Relaxed point defects in BPd8Rh (P-31m)

Each is one defect in a periodic cell, named by the atoms that it adds and removes. Nearby atoms may have rearranged, and its site needn't be the most stable one. Unless it was free, the lattice is the bulk crystal's, which may come from another functional.

One interstitial H atom (BHPd8Rh, net moment 1.9 μB), relaxed in r2SCAN with the lattice free:
11
Lattice="4.8967 0.0174 0.0041 2.4333 -4.2494 -0.0041 -0.0058 -0.01 -6.9971" pbc="T T T"
Pd 6.48 -2.833 -5.769
Pd 4.033 -1.478 -5.84
Pd 1.636 -0.036 -5.769
H 4.106 -1.351 -4.016
Rh 2.465 -4.193 -3.463
Pd 4.904 -2.889 -3.475
Pd 2.376 -1.429 -3.475
Pd 3.264 -2.81 -1.214
Pd 5.712 -1.439 -1.203
Pd 3.227 -0.005 -1.203
B 2.435 -4.245 -0.009
